Relaxed crystal structures

Cu3Sn (Cmcm), relaxed in r2SCAN:
{"group": "Cmcm", "cell": {"a": 5.482, "b": 47.904, "c": 4.274}, "sites": [["Cu", "4c", 0, 0.0302, 0.25], ["Cu", "4c", 0, 0.1293, 0.25], ["Cu", "4c", 0, 0.2296, 0.25], ["Cu", "4c", 0, 0.3298, 0.25], ["Cu", "4c", 0, 0.4305, 0.25], ["Cu", "8g", 0.2368, 0.9844, 0.25], ["Cu", "8g", 0.244, 0.5843, 0.25], ["Cu", "8g", 0.2459, 0.6845, 0.25], ["Cu", "8g", 0.2465, 0.7845, 0.25], ["Cu", "8g", 0.2484, 0.8845, 0.25], ["Sn", "4c", 0, 0.534, 0.25], ["Sn", "4c", 0, 0.6344, 0.25], ["Sn", "4c", 0, 0.7344, 0.25], ["Sn", "4c", 0, 0.8343, 0.25], ["Sn", "4c", 0, 0.9336, 0.25]]}
